Relaxed surfaces of CaPt5As (R-3)

Miller indices refer to the conventional cell with roughly a = 5.3 Å, c = 30.5 Å. A slab's termination, or an adsorbate's site, needn't be the most stable one. Unless it was free, the lattice is the bulk crystal's, which may come from another functional.

A (11-20) slab (8 As, 8 Ca and 40 Pt atoms), relaxed in RPBE with the first 24 atoms held:
56
Lattice="9.3026 0 0 3.1009 10.1767 0 0 0 25.3758" pbc="T T F"
Pt 6.196 2.792 10.949
Ca 4.651 0 11.345
Pt 7.752 0.5 11.345
As 1.55 1.907 11.345
Ca 1.55 5.088 11.345
Pt 4.651 5.06 11.345
Pt 7.752 5.117 11.345
As 10.853 8.27 11.345
Pt 4.651 9.677 11.345
Pt 6.208 7.385 11.742
Pt 3.53 7.385 12.495
Pt 8.868 7.385 12.485
Pt 4.222 2.792 12.881
Pt 8.187 2.792 12.891
Pt 1.544 2.792 13.634
Ca 0 0 14.031
Pt 3.101 0.5 14.031
As 6.202 1.907 14.031
Pt 3.101 5.117 14.031
Ca 6.202 5.088 14.031
Pt 9.303 5.06 14.031
As 6.202 8.27 14.031
Pt 9.303 9.677 14.031
Pt 10.859 7.385 14.427
Pt 4.198 2.899 7.68
Pt 8.208 2.884 7.666
Pt 1.564 2.83 8.426
As 6.217 1.888 8.543
Ca 0.027 0.043 8.686
Ca 6.195 5.101 8.705
Pt 9.425 5.11 8.712
Pt 2.999 5.182 8.656
Pt 3.166 0.544 8.768
As 6.178 8.356 8.808
Pt 9.324 9.704 8.956
Pt 10.838 7.381 9.102
Pt 4.178 7.349 9.737
Pt 8.168 7.328 9.727
Pt 8.869 2.807 10.247
Pt 3.545 2.81 10.277
Pt 4.207 7.367 15.099
Pt 8.186 7.37 15.129
Pt 3.574 2.828 15.639
Pt 8.887 2.849 15.649
Pt 6.217 2.796 16.274
Pt 7.731 0.473 16.42
As 1.574 1.821 16.568
Pt 4.586 9.633 16.608
Pt 4.754 4.995 16.72
Ca 1.557 5.076 16.671
Pt 7.63 5.067 16.664
Ca 7.726 10.134 16.69
As 10.837 8.289 16.833
Pt 6.188 7.347 16.95
Pt 3.554 7.278 17.696
Pt 8.847 7.293 17.709

A (11-20) slab with H added as an adsorbate (8 As, 8 Ca, 1 H and 40 Pt atoms), relaxed in RPBE with the first 28 atoms held:
57
Lattice="9.3026 0 0 3.1009 10.1767 0 0 0 25.3758" pbc="T T F"
Pt 4.198 2.899 6.43
Pt 8.208 2.884 6.416
Pt 1.564 2.83 7.176
As 6.217 1.888 7.293
Ca 0.027 0.043 7.436
Pt 2.999 5.182 7.406
Pt 3.166 0.544 7.518
Ca 6.195 5.101 7.455
Pt 9.425 5.11 7.462
As 6.178 8.356 7.558
Pt 9.324 9.704 7.706
Pt 10.838 7.381 7.852
Pt 4.178 7.349 8.487
Pt 8.168 7.328 8.477
Pt 3.545 2.81 9.027
Pt 8.869 2.807 8.997
Pt 6.196 2.792 9.699
Ca 4.651 0 10.095
Pt 7.752 0.5 10.095
As 1.55 1.907 10.095
Ca 1.55 5.088 10.095
Pt 4.651 5.06 10.095
Pt 7.752 5.117 10.095
As 10.853 8.27 10.095
Pt 4.651 9.677 10.095
Pt 6.208 7.385 10.492
Pt 3.53 7.385 11.245
Pt 8.868 7.385 11.235
Pt 4.225 2.809 11.693
Pt 8.219 2.792 11.679
Pt 1.566 2.751 12.433
As 6.227 1.871 12.741
Ca 3.138 10.167 12.708
Pt 3.034 5.138 12.822
Ca 6.191 5.106 12.752
Pt 9.374 5.06 12.847
As 6.262 8.323 12.751
Pt 9.23 9.664 12.855
Pt 3.23 0.541 12.979
Pt 10.885 7.446 13.277
Pt 4.259 7.387 13.83
Pt 8.207 7.344 13.886
Pt 8.906 2.845 14.428
Pt 3.588 2.907 14.452
Pt 6.235 2.802 14.993
Pt 7.759 0.483 15.143
As 1.606 1.85 15.348
Pt 7.681 5.101 15.345
Pt 4.696 9.664 15.281
Pt 4.814 5.038 15.49
Ca 1.577 5.119 15.509
Ca 7.821 10.142 15.607
Pt 6.217 7.366 15.713
As 10.824 8.319 15.66
Pt 3.595 7.346 16.417
Pt 8.806 7.365 16.569
H 9.102 7.869 18.055

A (11-20) slab with H added as an adsorbate (8 As, 8 Ca, 1 H and 40 Pt atoms), relaxed in RPBE with the first 28 atoms held:
57
Lattice="9.3026 0 0 3.1009 10.1767 0 0 0 25.3758" pbc="T T F"
Pt 4.198 2.899 6.43
Pt 8.208 2.884 6.416
Pt 1.564 2.83 7.176
As 6.217 1.888 7.293
Ca 0.027 0.043 7.436
Pt 2.999 5.182 7.406
Pt 3.166 0.544 7.518
Ca 6.195 5.101 7.455
Pt 9.425 5.11 7.462
As 6.178 8.356 7.558
Pt 9.324 9.704 7.706
Pt 10.838 7.381 7.852
Pt 4.178 7.349 8.487
Pt 8.168 7.328 8.477
Pt 3.545 2.81 9.027
Pt 8.869 2.807 8.997
Pt 6.196 2.792 9.699
Ca 4.651 0 10.095
Pt 7.752 0.5 10.095
As 1.55 1.907 10.095
Ca 1.55 5.088 10.095
Pt 4.651 5.06 10.095
Pt 7.752 5.117 10.095
As 10.853 8.27 10.095
Pt 4.651 9.677 10.095
Pt 6.208 7.385 10.492
Pt 3.53 7.385 11.245
Pt 8.868 7.385 11.235
Pt 4.222 2.814 11.692
Pt 8.22 2.798 11.68
Pt 1.559 2.753 12.431
As 6.224 1.873 12.733
As 6.232 8.322 12.749
Ca 3.125 10.17 12.707
Pt 3.044 5.145 12.83
Ca 6.204 5.11 12.754
Pt 9.389 5.071 12.816
Pt 9.234 9.668 12.845
Pt 3.208 0.542 12.945
Pt 10.847 7.448 13.293
Pt 4.231 7.393 13.836
Pt 8.172 7.356 13.887
Pt 3.574 2.889 14.441
Pt 8.897 2.887 14.423
Pt 6.224 2.812 14.98
Pt 7.752 0.513 15.146
Pt 4.643 9.671 15.279
As 1.579 1.864 15.352
Pt 4.797 5.041 15.441
Pt 7.619 5.093 15.424
Ca 1.583 5.124 15.525
Ca 7.779 10.163 15.543
Pt 6.196 7.391 15.705
As 10.86 8.351 15.661
Pt 3.57 7.299 16.497
Pt 8.85 7.317 16.461
H 3.1 7.069 18.003

A (11-20) slab with H added as an adsorbate (8 As, 8 Ca, 1 H and 40 Pt atoms), relaxed in RPBE with the first 28 atoms held:
57
Lattice="9.3026 0 0 3.1009 10.1767 0 0 0 25.3758" pbc="T T F"
Pt 4.198 2.899 6.43
Pt 8.208 2.884 6.416
Pt 1.564 2.83 7.176
As 6.217 1.888 7.293
Ca 0.027 0.043 7.436
Pt 2.999 5.182 7.406
Pt 3.166 0.544 7.518
Ca 6.195 5.101 7.455
Pt 9.425 5.11 7.462
As 6.178 8.356 7.558
Pt 9.324 9.704 7.706
Pt 10.838 7.381 7.852
Pt 4.178 7.349 8.487
Pt 8.168 7.328 8.477
Pt 3.545 2.81 9.027
Pt 8.869 2.807 8.997
Pt 6.196 2.792 9.699
Ca 4.651 0 10.095
Pt 7.752 0.5 10.095
As 1.55 1.907 10.095
Ca 1.55 5.088 10.095
Pt 4.651 5.06 10.095
Pt 7.752 5.117 10.095
As 10.853 8.27 10.095
Pt 4.651 9.677 10.095
Pt 6.208 7.385 10.492
Pt 3.53 7.385 11.245
Pt 8.868 7.385 11.235
Pt 4.224 2.802 11.688
Pt 8.219 2.799 11.677
Pt 1.559 2.759 12.425
As 6.227 1.874 12.733
Ca 6.19 5.109 12.746
Ca 3.143 10.168 12.701
Pt 3.05 5.13 12.805
Pt 9.371 5.065 12.832
As 6.239 8.314 12.757
Pt 9.288 9.668 12.804
Pt 3.186 0.537 12.955
Pt 10.881 7.435 13.238
Pt 4.265 7.368 13.844
Pt 8.196 7.388 13.873
Pt 3.589 2.885 14.439
Pt 8.918 2.866 14.428
Pt 6.237 2.806 14.978
Pt 7.795 0.497 15.144
Pt 7.666 5.092 15.33
Pt 4.649 9.67 15.283
As 1.602 1.853 15.362
Ca 4.715 -0.001 15.513
Pt 4.795 5.03 15.484
Ca 1.585 5.123 15.471
As 10.891 8.321 15.603
Pt 6.203 7.381 15.764
Pt 3.595 7.331 16.463
Pt 8.873 7.392 16.478
H 7.166 7.496 17.161

A (11-20) slab with O added as an adsorbate (8 As, 8 Ca, 1 O and 40 Pt atoms), relaxed in RPBE with the first 28 atoms held:
57
Lattice="9.3026 0 0 3.1009 10.1767 0 0 0 25.3758" pbc="T T F"
Pt 4.198 2.899 6.43
Pt 8.208 2.884 6.416
Pt 1.564 2.83 7.176
As 6.217 1.888 7.293
Ca 0.027 0.043 7.436
Pt 2.999 5.182 7.406
Pt 3.166 0.544 7.518
Ca 6.195 5.101 7.455
Pt 9.425 5.11 7.462
As 6.178 8.356 7.558
Pt 9.324 9.704 7.706
Pt 10.838 7.381 7.852
Pt 4.178 7.349 8.487
Pt 8.168 7.328 8.477
Pt 3.545 2.81 9.027
Pt 8.869 2.807 8.997
Pt 6.196 2.792 9.699
Ca 4.651 0 10.095
Pt 7.752 0.5 10.095
As 1.55 1.907 10.095
Ca 1.55 5.088 10.095
Pt 4.651 5.06 10.095
Pt 7.752 5.117 10.095
As 10.853 8.27 10.095
Pt 4.651 9.677 10.095
Pt 6.208 7.385 10.492
Pt 3.53 7.385 11.245
Pt 8.868 7.385 11.235
Pt 4.211 2.843 11.669
Pt 8.213 2.826 11.671
Pt 1.549 2.779 12.421
Ca 0.042 0.012 12.728
As 6.203 1.888 12.687
Ca 6.188 5.128 12.719
As 6.238 8.344 12.734
Pt 9.274 9.678 12.807
Pt 3.177 0.56 12.888
Pt 9.402 5.056 12.947
Pt 3.018 5.144 12.968
Pt 10.868 7.459 13.277
Pt 4.247 7.441 13.837
Pt 8.183 7.385 13.871
Pt 3.528 2.827 14.42
Pt 8.891 2.798 14.408
Pt 6.19 2.809 14.932
Pt 7.671 0.48 15.124
Pt 7.621 5.075 15.325
Pt 4.739 9.716 15.315
Pt 4.748 5.038 15.376
Ca 7.764 10.161 15.538
As 1.55 1.92 15.609
As 10.837 8.315 15.643
Pt 6.212 7.366 15.692
Ca 1.559 4.935 15.921
Pt 3.59 7.356 16.418
Pt 8.843 7.285 16.454
O 1.557 2.929 17.016

A (11-20) slab with O added as an adsorbate (8 As, 8 Ca, 1 O and 40 Pt atoms), relaxed in RPBE with the first 28 atoms held:
57
Lattice="9.3026 0 0 3.1009 10.1767 0 0 0 25.3758" pbc="T T F"
Pt 4.198 2.899 6.43
Pt 8.208 2.884 6.416
Pt 1.564 2.83 7.176
As 6.217 1.888 7.293
Ca 0.027 0.043 7.436
Pt 2.999 5.182 7.406
Pt 3.166 0.544 7.518
Ca 6.195 5.101 7.455
Pt 9.425 5.11 7.462
As 6.178 8.356 7.558
Pt 9.324 9.704 7.706
Pt 10.838 7.381 7.852
Pt 4.178 7.349 8.487
Pt 8.168 7.328 8.477
Pt 3.545 2.81 9.027
Pt 8.869 2.807 8.997
Pt 6.196 2.792 9.699
Ca 4.651 0 10.095
Pt 7.752 0.5 10.095
As 1.55 1.907 10.095
Ca 1.55 5.088 10.095
Pt 4.651 5.06 10.095
Pt 7.752 5.117 10.095
As 10.853 8.27 10.095
Pt 4.651 9.677 10.095
Pt 6.208 7.385 10.492
Pt 3.53 7.385 11.245
Pt 8.868 7.385 11.235
Pt 4.24 2.817 11.69
Pt 8.232 2.777 11.672
Pt 1.577 2.766 12.431
As 6.236 1.848 12.718
Ca 3.127 10.153 12.706
Pt 3.018 5.143 12.79
Pt 9.338 5.055 12.786
As 6.216 8.333 12.767
Pt 9.207 9.657 12.844
Ca 6.135 5.095 12.851
Pt 3.228 0.558 13.003
Pt 10.839 7.441 13.267
Pt 4.189 7.385 13.825
Pt 8.181 7.318 13.872
Pt 3.68 2.942 14.427
Pt 8.926 2.865 14.414
Pt 6.304 2.684 15.009
Pt 7.902 0.478 15.201
As 1.655 1.795 15.185
Pt 4.562 9.58 15.344
Pt 7.574 5.032 15.455
Ca 7.788 10.069 15.548
Ca 1.595 5.023 15.578
Pt 6.192 7.331 15.628
As 10.873 8.323 15.658
Pt 4.979 4.731 16.034
Pt 3.592 7.256 16.437
Pt 8.864 7.254 16.435
O 3.311 5.312 17.003

A (11-20) slab with O added as an adsorbate (8 As, 8 Ca, 1 O and 40 Pt atoms), relaxed in RPBE with the first 28 atoms held:
57
Lattice="9.3026 0 0 3.1009 10.1767 0 0 0 25.3758" pbc="T T F"
Pt 4.198 2.899 6.43
Pt 8.208 2.884 6.416
Pt 1.564 2.83 7.176
As 6.217 1.888 7.293
Ca 0.027 0.043 7.436
Pt 2.999 5.182 7.406
Pt 3.166 0.544 7.518
Ca 6.195 5.101 7.455
Pt 9.425 5.11 7.462
As 6.178 8.356 7.558
Pt 9.324 9.704 7.706
Pt 10.838 7.381 7.852
Pt 4.178 7.349 8.487
Pt 8.168 7.328 8.477
Pt 3.545 2.81 9.027
Pt 8.869 2.807 8.997
Pt 6.196 2.792 9.699
Ca 4.651 0 10.095
Pt 7.752 0.5 10.095
As 1.55 1.907 10.095
Ca 1.55 5.088 10.095
Pt 4.651 5.06 10.095
Pt 7.752 5.117 10.095
As 10.853 8.27 10.095
Pt 4.651 9.677 10.095
Pt 6.208 7.385 10.492
Pt 3.53 7.385 11.245
Pt 8.868 7.385 11.235
Pt 8.203 2.755 11.669
Pt 4.214 2.853 11.686
Pt 1.546 2.731 12.43
Pt 3.233 0.506 12.689
As 6.191 1.82 12.713
Ca 6.165 5.084 12.735
As 6.162 8.301 12.749
Pt 9.334 5.048 12.768
Ca 3.18 10.129 12.772
Pt 3.028 5.118 12.86
Pt 9.19 9.619 12.879
Pt 10.832 7.426 13.252
Pt 8.083 7.298 13.89
Pt 4.222 7.388 13.896
Pt 3.502 2.755 14.431
Pt 8.827 2.851 14.371
Pt 6.164 2.72 14.959
Pt 7.729 0.461 15.127
As 1.454 1.88 15.4
Pt 4.745 4.934 15.426
Pt 7.494 5.015 15.408
Ca 10.791 5.033 15.458
Ca 7.641 10.137 15.542
As 10.831 8.293 15.614
Pt 4.071 9.757 15.763
Pt 6.143 7.236 15.892
Pt 8.873 7.18 16.425
Pt 3.438 7.109 16.459
O 5.908 9.173 16.502

A (11-20) slab (8 As, 8 Ca and 40 Pt atoms), relaxed in RPBE with the first 28 atoms held:
56
Lattice="9.3026 0 0 3.1009 10.1767 0 0 0 25.3758" pbc="T T F"
Pt 4.198 2.899 6.43
Pt 8.208 2.884 6.416
Pt 1.564 2.83 7.176
As 6.217 1.888 7.293
Ca 0.027 0.043 7.436
Pt 2.999 5.182 7.406
Pt 3.166 0.544 7.518
Ca 6.195 5.101 7.455
Pt 9.425 5.11 7.462
As 6.178 8.356 7.558
Pt 9.324 9.704 7.706
Pt 10.838 7.381 7.852
Pt 4.178 7.349 8.487
Pt 8.168 7.328 8.477
Pt 3.545 2.81 9.027
Pt 8.869 2.807 8.997
Pt 6.196 2.792 9.699
Ca 4.651 0 10.095
Pt 7.752 0.5 10.095
As 1.55 1.907 10.095
Ca 1.55 5.088 10.095
Pt 4.651 5.06 10.095
Pt 7.752 5.117 10.095
As 10.853 8.27 10.095
Pt 4.651 9.677 10.095
Pt 6.208 7.385 10.492
Pt 3.53 7.385 11.245
Pt 8.868 7.385 11.235
Pt 4.224 2.812 11.691
Pt 8.215 2.789 11.677
Pt 1.558 2.751 12.43
As 6.222 1.873 12.744
As 6.24 8.32 12.749
Ca 3.125 10.172 12.708
Pt 3.026 5.139 12.808
Ca 6.192 5.107 12.767
Pt 9.375 5.067 12.797
Pt 9.221 9.671 12.84
Pt 3.21 0.54 12.949
Pt 10.863 7.462 13.268
Pt 4.235 7.393 13.831
Pt 8.189 7.348 13.884
Pt 3.585 2.906 14.44
Pt 8.895 2.884 14.419
Pt 6.226 2.813 14.992
Pt 7.768 0.511 15.154
As 1.589 1.862 15.332
Pt 4.654 9.673 15.291
Pt 7.627 5.086 15.427
Pt 4.795 5.042 15.493
Ca 1.567 5.117 15.472
Ca 7.795 10.154 15.536
Pt 6.21 7.386 15.698
As 10.848 8.348 15.651
Pt 3.586 7.338 16.436
Pt 8.856 7.309 16.473

A (0001) slab (2 As, 2 Ca and 10 Pt atoms), relaxed in RPBE with the first 7 atoms held:
14
Lattice="5.3709 0 0 -2.6854 4.6513 0 0 0 23.789" pbc="T T F"
Pt 0 0 6.348
Ca 0 3.101 6.761
Pt 2.685 1.55 7.257
As 0 0 8.667
Pt -1.139 1.985 9.551
Pt 1.536 2.672 9.551
Pt -0.396 4.645 9.551
Ca 0 0 11.847
Pt 0 3.101 11.824
Pt 2.685 1.55 11.857
Pt 1.114 1.938 14.093
Pt -1.565 2.717 14.093
Pt 0.45 4.648 14.093
As 0 0 15.03

A (0001) slab (2 As, 2 Ca and 10 Pt atoms), relaxed in RPBE with the first 7 atoms held:
14
Lattice="5.3709 0 0 -2.6854 4.6513 0 0 0 23.789" pbc="T T F"
As 0 0 6.253
Pt 1.112 1.937 7.19
Pt -1.564 2.72 7.19
Pt 0.452 4.646 7.19
Ca 0 0 9.441
Pt 2.685 1.55 9.413
Pt 0 3.101 9.469
Pt -1.144 1.999 11.745
Pt 1.526 2.661 11.745
Pt -0.382 4.642 11.745
As 0 0 12.558
Pt 2.685 1.55 14.038
Ca 0 3.101 14.529
Pt 0 0 14.881

A (0001) slab with H added as an adsorbate (6 As, 6 Ca, 1 H and 30 Pt atoms), relaxed in RPBE with the first 21 atoms held:
43
Lattice="0 9.3026 0 -8.0563 4.6513 0 0 0 23.789" pbc="T T F"
As 0 0 6.253
As -2.685 4.651 6.253
As -5.371 9.303 6.253
Pt -1.564 2.72 7.19
Pt -4.919 4.646 7.19
Pt -6.944 6.588 7.19
Pt -1.573 6.588 7.19
Pt -4.249 7.371 7.19
Pt -7.604 9.297 7.19
Pt -2.233 9.297 7.19
Pt -4.259 11.24 7.19
Pt -6.935 12.022 7.19
Ca 0 0 9.441
Pt -2.685 1.55 9.413
Ca -2.685 4.651 9.441
Pt -5.371 6.202 9.413
Pt 0 6.202 9.413
Ca -5.371 9.303 9.441
Pt -5.371 3.101 9.469
Pt 0 3.101 9.469
Pt -2.685 7.752 9.469
Pt -1.141 1.96 11.731
Pt -3.816 2.681 11.732
Pt -5.722 4.639 11.746
Pt -3.845 6.677 11.747
Pt -6.547 7.285 11.746
Pt -3.103 9.307 11.731
Pt -0.385 4.635 11.758
Pt -1.165 7.313 11.759
Pt -6.509 11.301 11.76
As -2.69 4.691 12.57
As -5.406 9.279 12.569
As -8.021 13.932 12.563
Pt -2.685 1.55 14.064
Pt -5.372 6.198 14.076
Pt -0.002 6.2 14.08
Ca -0.21 2.969 14.572
Ca -2.676 7.998 14.571
Ca -5.158 12.275 14.567
Pt -7.645 4.427 14.855
Pt -2.663 5.112 14.863
Pt -5.753 9.048 14.862
H -2.683 10.834 15.678

A (0001) slab with O added as an adsorbate (6 As, 6 Ca, 1 O and 30 Pt atoms), relaxed in RPBE with the first 21 atoms held:
43
Lattice="0 9.3026 0 -8.0563 4.6513 0 0 0 23.789" pbc="T T F"
As 0 0 6.253
As -2.685 4.651 6.253
As -5.371 9.303 6.253
Pt -1.564 2.72 7.19
Pt -4.919 4.646 7.19
Pt -6.944 6.588 7.19
Pt -1.573 6.588 7.19
Pt -4.249 7.371 7.19
Pt -7.604 9.297 7.19
Pt -2.233 9.297 7.19
Pt -4.259 11.24 7.19
Pt -6.935 12.022 7.19
Ca 0 0 9.441
Pt -2.685 1.55 9.413
Ca -2.685 4.651 9.441
Pt -5.371 6.202 9.413
Pt 0 6.202 9.413
Ca -5.371 9.303 9.441
Pt -5.371 3.101 9.469
Pt 0 3.101 9.469
Pt -2.685 7.752 9.469
Pt -1.121 1.954 11.736
Pt -3.817 2.686 11.728
Pt -3.828 6.694 11.708
Pt -6.537 7.297 11.733
Pt -6.489 11.295 11.702
Pt -0.393 4.627 11.804
Pt -5.721 4.657 11.776
Pt -1.133 7.32 11.756
Pt -3.059 9.303 11.765
As -5.385 9.279 12.55
As -7.999 4.638 12.616
As -2.713 4.717 12.567
Pt -2.701 10.802 13.987
Pt -7.876 10.865 14.045
Pt -5.18 6.388 14.093
Ca -2.658 7.818 14.566
Ca -5.318 12.152 14.598
Ca -0.284 3.04 14.671
Pt -5.73 9.023 14.847
Pt -3.217 4.756 14.884
Pt -7.961 13.521 14.922
O -2.392 2.938 15.493

A (0001) slab with O added as an adsorbate (6 As, 6 Ca, 1 O and 30 Pt atoms), relaxed in RPBE with the first 21 atoms held:
43
Lattice="0 9.3026 0 -8.0563 4.6513 0 0 0 23.789" pbc="T T F"
As 0 0 6.253
As -2.685 4.651 6.253
As -5.371 9.303 6.253
Pt -1.564 2.72 7.19
Pt -4.919 4.646 7.19
Pt -6.944 6.588 7.19
Pt -1.573 6.588 7.19
Pt -4.249 7.371 7.19
Pt -7.604 9.297 7.19
Pt -2.233 9.297 7.19
Pt -4.259 11.24 7.19
Pt -6.935 12.022 7.19
Ca 0 0 9.441
Pt -2.685 1.55 9.413
Ca -2.685 4.651 9.441
Pt -5.371 6.202 9.413
Pt 0 6.202 9.413
Ca -5.371 9.303 9.441
Pt -5.371 3.101 9.469
Pt 0 3.101 9.469
Pt -2.685 7.752 9.469
Pt -1.157 2.006 11.733
Pt -5.748 4.622 11.722
Pt -0.433 4.627 11.742
Pt -3.843 6.655 11.75
Pt -1.133 7.315 11.74
Pt -3.062 9.271 11.71
Pt -6.487 11.263 11.729
Pt -3.837 2.618 11.765
Pt -6.541 7.313 11.79
As -2.77 4.635 12.574
As -8.055 4.686 12.553
As -5.352 9.261 12.626
Pt -7.88 10.853 13.949
Pt -5.485 5.994 14.096
Pt -2.54 10.65 14.065
Ca -5.351 12.337 14.556
Ca -0.281 3.5 14.756
Pt -7.984 5.24 14.838
Ca -2.189 7.779 14.754
Pt -3.136 5.119 14.877
Pt -4.845 9.414 14.907
O -1.135 5.529 15.489

A (0001) slab (6 As, 6 Ca and 30 Pt atoms), relaxed in RPBE with the first 21 atoms held:
42
Lattice="0 9.3026 0 -8.0563 4.6513 0 0 0 23.789" pbc="T T F"
As 0 0 6.253
As -2.685 4.651 6.253
As -5.371 9.303 6.253
Pt -1.564 2.72 7.19
Pt -4.919 4.646 7.19
Pt -6.944 6.588 7.19
Pt -1.573 6.588 7.19
Pt -4.249 7.371 7.19
Pt -7.604 9.297 7.19
Pt -2.233 9.297 7.19
Pt -4.259 11.24 7.19
Pt -6.935 12.022 7.19
Ca 0 0 9.441
Pt -2.685 1.55 9.413
Ca -2.685 4.651 9.441
Pt -5.371 6.202 9.413
Pt 0 6.202 9.413
Ca -5.371 9.303 9.441
Pt -5.371 3.101 9.469
Pt 0 3.101 9.469
Pt -2.685 7.752 9.469
Pt -1.131 1.998 11.725
Pt -3.842 2.657 11.741
Pt -3.818 6.648 11.727
Pt -6.525 7.311 11.741
Pt -1.156 7.311 11.742
Pt -6.503 11.3 11.726
Pt -5.75 4.648 11.77
Pt -0.378 4.649 11.77
Pt -3.066 9.299 11.775
As -2.687 4.644 12.567
As -5.373 9.296 12.569
As -0.002 9.297 12.568
Pt -2.603 1.629 14.048
Pt -5.294 6.273 14.045
Pt -7.986 10.925 14.048
Ca -0.081 3.076 14.541
Ca -2.772 7.725 14.542
Ca -5.467 12.383 14.537
Pt -2.936 4.51 14.878
Pt -5.624 9.19 14.881
Pt -0.25 9.177 14.882

A (0001) slab with H added as an adsorbate (6 As, 6 Ca, 1 H and 30 Pt atoms), relaxed in RPBE with the first 21 atoms held:
43
Lattice="0 9.3026 0 -8.0563 4.6513 0 0 0 23.789" pbc="T T F"
As 0 0 6.253
As -2.685 4.651 6.253
As -5.371 9.303 6.253
Pt -1.564 2.72 7.19
Pt -4.919 4.646 7.19
Pt -6.944 6.588 7.19
Pt -1.573 6.588 7.19
Pt -4.249 7.371 7.19
Pt -7.604 9.297 7.19
Pt -2.233 9.297 7.19
Pt -4.259 11.24 7.19
Pt -6.935 12.022 7.19
Ca 0 0 9.441
Pt -2.685 1.55 9.413
Ca -2.685 4.651 9.441
Pt -5.371 6.202 9.413
Pt 0 6.202 9.413
Ca -5.371 9.303 9.441
Pt -5.371 3.101 9.469
Pt 0 3.101 9.469
Pt -2.685 7.752 9.469
Pt -1.13 2.002 11.713
Pt -3.842 2.664 11.731
Pt -3.812 6.634 11.71
Pt -1.166 7.308 11.737
Pt -6.501 11.295 11.716
Pt -5.776 4.649 11.751
Pt -0.368 4.643 11.754
Pt -6.516 7.304 11.788
Pt -3.073 9.306 11.798
As -2.667 4.638 12.574
As -5.374 9.296 12.613
As -0.024 9.294 12.572
Pt -8.022 10.928 14.022
Pt -2.592 1.703 14.058
Pt -5.254 6.216 14.067
Ca -2.801 7.727 14.531
Ca -5.575 12.446 14.541
Ca -0.042 3.098 14.557
Pt -3.004 4.386 14.899
Pt -0.395 9.289 14.88
Pt -5.731 9.434 14.92
H -4.394 5.661 15.444

A (0001) slab (6 As, 6 Ca and 30 Pt atoms), relaxed in RPBE with the first 21 atoms held:
42
Lattice="0 9.3026 0 -8.0563 4.6513 0 0 0 23.789" pbc="T T F"
As 0 0 6.253
As -2.685 4.651 6.253
As -5.371 9.303 6.253
Pt -1.564 2.72 7.19
Pt -4.919 4.646 7.19
Pt -6.944 6.588 7.19
Pt -1.573 6.588 7.19
Pt -4.249 7.371 7.19
Pt -7.604 9.297 7.19
Pt -2.233 9.297 7.19
Pt -4.259 11.24 7.19
Pt -6.935 12.022 7.19
Ca 0 0 9.441
Pt -2.685 1.55 9.413
Ca -2.685 4.651 9.441
Pt -5.371 6.202 9.413
Pt 0 6.202 9.413
Ca -5.371 9.303 9.441
Pt -5.371 3.101 9.469
Pt 0 3.101 9.469
Pt -2.685 7.752 9.469
Pt -1.137 1.989 11.75
Pt -3.839 2.673 11.746
Pt -5.756 4.644 11.74
Pt -3.829 6.647 11.743
Pt -6.528 7.315 11.74
Pt -3.079 9.293 11.747
Pt -0.37 4.641 11.752
Pt -1.166 7.303 11.753
Pt -6.519 11.313 11.752
As -2.67 4.661 12.568
As -5.385 9.311 12.566
As -8.054 13.937 12.569
Pt -5.377 6.201 14.027
Pt -2.692 10.853 14.028
Pt 0.001 6.203 14.079
Ca -5.282 3.154 14.537
Ca -8.051 7.652 14.537
Ca -2.77 7.796 14.537
Pt -2.49 4.75 14.885
Pt -5.542 9.413 14.884
Pt -8.046 13.735 14.885
